Relaxed structures: Pm-3m CsCl(100) on I4mm Pb2ZrTiO6(110) [perovskite (100)]

2 cells of CsCl(100) on 1 of Pb2ZrTiO6(110), with [01-1] along [1-11]; the film is strained by +1.2% and −1.8% in the plane and +0.1% along its normal. The learned potential PET-MAD placed the film on the substrate, for up to three pairs of terminations. DFT then relaxed up to 6 Å on each side of the interface, with the rest of the substrate held and the rest of the film rigid, and the same atoms of each slab alone.

The strained slab of Pm-3m CsCl(100) alone (10 Cl and 10 Cs atoms), relaxed in r2SCAN+rVV10:
20
Lattice="5.7721 0 0 -0.1768 5.7694 0 0 0 33.6" pbc="T T F"
Cl 4.77 1.039 6.954
Cs 1.884 1.035 8.598
Cs 4.681 3.922 8.599
Cl 1.796 3.919 10.549
Cl 4.77 1.035 10.766
Cs 1.883 1.036 12.706
Cs 4.681 3.92 12.706
Cl 4.769 1.036 14.754
Cl 1.795 3.92 14.754
Cs 1.883 1.036 16.801
Cs 4.681 3.92 16.801
Cl 4.769 1.036 18.849
Cl 1.795 3.92 18.849
Cs 1.883 1.036 20.897
Cs 4.681 3.92 20.897
Cl 1.793 3.918 22.837
Cl 4.77 1.033 23.032
Cs 1.883 1.034 24.995
Cs 4.688 3.923 25.002
Cl 1.804 3.923 26.693

The interface (10 Cl, 10 Cs, 30 O, 10 Pb, 5 Ti and 5 Zr atoms), relaxed in r2SCAN+rVV10:
70
Lattice="5.7721 0 0 -0.1768 5.7694 0 0 0 53.76" pbc="T T F"
Pb 1.295 1.424 7.044
O 4.802 1.561 7.015
O 1.714 3.699 7.145
Pb 4.099 3.858 7.114
O -0.028 5.157 8.906
O 2.815 5.531 8.934
Zr 4.496 1.129 9.009
Ti 1.473 4.09 8.966
O 0.628 2.261 9.11
O 3.434 2.858 9.065
O 1.745 3.916 10.977
O 4.719 1.111 11.098
Pb 1.432 1.33 11.123
Pb 4.185 4.093 11.07
Ti 4.495 1.239 13.056
O 0.276 2.449 13.056
O 3.178 2.515 13.056
Zr 1.508 4.136 13.056
O 3.156 5.418 13.056
O 0.105 5.496 13.056
O 4.691 1.049 15.007
Pb 1.448 1.395 15.065
O 1.716 3.934 15.124
Pb 4.246 4.279 15.065
Zr 4.482 1.251 17.075
O 0.358 2.534 17.075
O 3.08 2.611 17.075
Ti 1.52 4.124 17.075
O 3.074 5.334 17.075
O 0.204 5.4 17.075
O 1.716 3.934 19.025
O 4.691 1.049 19.143
Pb 1.448 1.395 19.084
Pb 4.246 4.279 19.084
Ti 4.501 1.275 21.09
O 0.275 2.432 21.062
O 3.213 2.55 21.059
Zr 1.525 4.118 21.058
O 3.13 5.445 21.073
O 0.056 5.424 21.165
Pb 4.406 4.358 23.049
O 4.597 1.079 23.11
O 1.693 3.956 23.132
Pb 1.54 1.306 23.405
Ti 1.568 4.118 24.915
O 0.212 5.413 24.984
Zr 4.48 1.263 25.12
O 0.301 2.602 25.092
O 3.028 2.597 25.105
O 2.988 5.389 25.097
Cs 4.545 4.086 27.253
Cl 4.54 1.196 28.222
Cl 1.646 4.072 28.818
Cs 1.694 1.184 30.43
Cs 4.507 4.056 30.883
Cl 4.595 1.174 32.735
Cl 1.62 4.059 32.735
Cs 1.709 1.174 34.782
Cs 4.506 4.059 34.782
Cl 4.595 1.174 36.83
Cl 1.62 4.059 36.83
Cs 1.709 1.174 38.878
Cs 4.506 4.059 38.878
Cl 4.595 1.174 40.925
Cl 1.62 4.059 40.925
Cs 1.707 1.173 42.871
Cs 4.503 4.058 43.102
Cl 4.594 1.174 45.047
Cl 1.618 4.051 45.042
Cs 1.706 1.164 46.723

The strained slab of Pm-3m CsCl(100) alone (10 Cl and 10 Cs atoms), relaxed in r2SCAN+rVV10:
20
Lattice="5.7721 0 0 -0.1768 5.7694 0 0 0 33.6" pbc="T T F"
Cs 4.515 4.052 6.973
Cl 4.604 1.168 8.585
Cl 1.629 4.054 8.578
Cs 1.718 1.17 10.49
Cs 4.516 4.055 10.803
Cl 4.604 1.169 12.715
Cl 1.63 4.054 12.715
Cs 1.718 1.169 14.763
Cs 4.516 4.054 14.763
Cl 4.604 1.169 16.81
Cl 1.63 4.054 16.81
Cs 1.718 1.169 18.858
Cs 4.516 4.054 18.858
Cl 4.604 1.169 20.905
Cl 1.63 4.054 20.905
Cs 1.716 1.168 22.852
Cs 4.512 4.054 23.082
Cl 4.603 1.169 25.028
Cl 1.628 4.046 25.023
Cs 1.715 1.16 26.703

The interface (10 Cl, 10 Cs, 30 O, 10 Pb, 5 Ti and 5 Zr atoms), relaxed in r2SCAN+rVV10:
70
Lattice="5.7721 0 0 -0.1768 5.7694 0 0 0 53.76" pbc="T T F"
O 0.216 2.483 6.623
O 3.113 5.479 6.631
O 3.178 2.519 6.71
Zr 1.514 4.131 6.706
O 0.097 5.491 6.687
Ti 4.5 1.241 6.807
Pb 1.519 1.359 8.499
Pb 4.305 4.229 8.474
O 4.66 1.079 8.602
O 1.671 3.965 8.654
O 3.076 2.59 10.634
Zr 4.483 1.246 10.683
O 0.354 2.541 10.672
Ti 1.515 4.126 10.674
O 3.079 5.32 10.668
O 0.221 5.396 10.657
O 1.716 3.934 12.599
O 4.691 1.049 12.717
Pb 1.448 1.395 12.658
Pb 4.246 4.279 12.658
Ti 4.495 1.239 14.667
O 0.276 2.449 14.667
O 3.178 2.515 14.667
Zr 1.508 4.136 14.667
O 3.156 5.418 14.667
O 0.105 5.496 14.667
O 4.691 1.049 16.618
Pb 1.448 1.395 16.676
O 1.716 3.934 16.735
Pb 4.246 4.279 16.676
Zr 4.482 1.251 18.686
O 0.358 2.534 18.686
O 3.08 2.611 18.686
Ti 1.52 4.124 18.686
O 3.074 5.334 18.686
O 0.204 5.4 18.686
Pb 1.533 1.426 20.648
O 1.691 3.926 20.647
Pb 4.281 4.285 20.644
O 4.682 1.013 20.759
O 2.889 2.225 22.604
O 3.349 5.185 22.63
Ti 4.539 1.285 22.728
Zr 1.516 4.175 22.738
O -0.013 2.71 22.777
O 0.282 5.73 22.884
O 4.222 1.028 24.598
Pb 1.917 1.528 24.65
O 2.044 3.829 24.683
Pb 4.284 4.503 24.652
Cs 4.976 1.814 27.424
Cl 2.079 1.76 28.948
Cl 4.821 4.689 28.956
Cs 1.944 4.648 30.829
Cs 4.923 1.765 31.177
Cl 2.036 1.764 33.07
Cl 4.834 4.649 33.07
Cs 4.923 1.764 35.117
Cs 1.948 4.649 35.117
Cl 2.036 1.764 37.165
Cl 4.834 4.649 37.165
Cs 4.923 1.764 39.212
Cs 1.948 4.649 39.212
Cl 2.036 1.764 41.26
Cl 4.834 4.649 41.26
Cs 1.946 4.648 43.206
Cs 4.919 1.764 43.437
Cl 2.034 1.756 45.377
Cl 4.833 4.649 45.382
Cs 1.945 4.639 47.058
